Relaxed structures: GaAs/In0.3125Al0.1875Ga0.5As on GaAs(001)

Each layer is strained to the substrate's lattice, and an alloy is one quasirandom cell.

A superlattice of the two layers (Al4As48Ga38In6), relaxed in r2SCAN:
96
Lattice="7.9917 0 0 0 7.9917 0 0 0 34.7138" pbc="T T T"
Ga 0.005 3.998 0.627
Ga 0.006 7.987 0.623
Ga 3.992 7.987 0.627
Ga 3.991 3.998 0.655
As 5.996 7.989 2.043
As 1.992 3.998 2.061
As 6.001 3.997 2.053
As 1.998 7.989 2.051
Ga 1.996 1.996 3.472
Ga 5.997 1.996 3.468
Ga 1.996 5.995 3.476
Ga 5.997 5.995 3.471
As 0 1.996 4.891
As 3.997 1.997 4.888
As -0.001 5.995 4.893
As 3.997 5.994 4.89
Ga 0 0 6.309
Ga 3.997 0 6.309
Ga 0 3.995 6.309
Ga 3.997 3.995 6.309
As 1.996 0 7.726
As 5.996 0 7.727
As 1.998 3.995 7.73
As 5.995 3.995 7.73
Ga 1.996 1.995 9.147
Ga 5.996 1.995 9.147
Ga 1.996 5.996 9.147
Ga 5.996 5.996 9.147
As -0.001 1.995 10.573
As 3.996 1.99 10.561
As 0 5.995 10.573
As 3.996 6.001 10.561
Ga 3.996 0 11.995
Ga 7.991 0 12
Ga 3.996 3.995 11.961
Ga 7.991 3.995 11.992
As 1.999 0 13.42
As 5.992 0 13.424
As 2.016 3.994 13.39
As 5.974 3.995 13.393
Ga 2.013 2.011 14.826
Ga 5.977 2.012 14.832
Ga 2.013 5.979 14.823
Ga 5.977 5.979 14.829
As 0.002 2.074 16.211
As 0.003 5.916 16.206
As 3.992 1.995 16.282
As 3.991 5.996 16.277
Ga 0.004 3.997 17.701
Ga 3.993 3.998 17.701
Ga 3.991 7.99 17.716
In 0.001 7.989 17.76
As 2.003 3.999 19.14
As 5.991 4.014 19.122
As 2.112 7.987 19.266
As 5.874 7.982 19.252
Ga 2.038 2.034 20.618
Ga 5.957 2.041 20.575
Ga 2.041 5.955 20.634
Al 5.961 5.96 20.623
As 7.972 2.002 21.94
As 7.989 5.995 21.979
As 4.021 2.099 22.063
As 4.008 5.887 22.102
In 4.022 0.015 23.62
In 7.964 0.022 23.614
Ga 4.011 3.974 23.613
In 7.961 3.98 23.613
As 2.097 3.907 25.095
As 1.997 0.104 25.217
As 5.879 3.996 25.192
As 5.993 7.984 25.32
Ga 2.044 2.045 26.667
Al 5.963 2.032 26.661
In 2.036 5.962 26.67
Al 5.952 5.953 26.676
As 0.004 2.117 28.027
As 7.894 5.875 28.123
As 4.006 2.005 28.158
As 4.09 5.996 28.252
Ga 4.009 0.026 29.631
In 7.976 0.026 29.571
Ga 4.009 3.977 29.631
Ga 7.98 3.97 29.616
As 1.996 3.99 31.039
As 2.073 0.003 31.107
As 5.915 0.016 31.142
As 5.998 3.973 31.07
Ga 2.012 2.011 32.5
Ga 5.983 2.012 32.532
Ga 2.013 5.977 32.494
Al 5.983 5.976 32.495
As 0.009 1.998 33.921
As 3.988 2.014 33.948
As 0.002 5.991 33.904
As 3.999 5.975 33.931
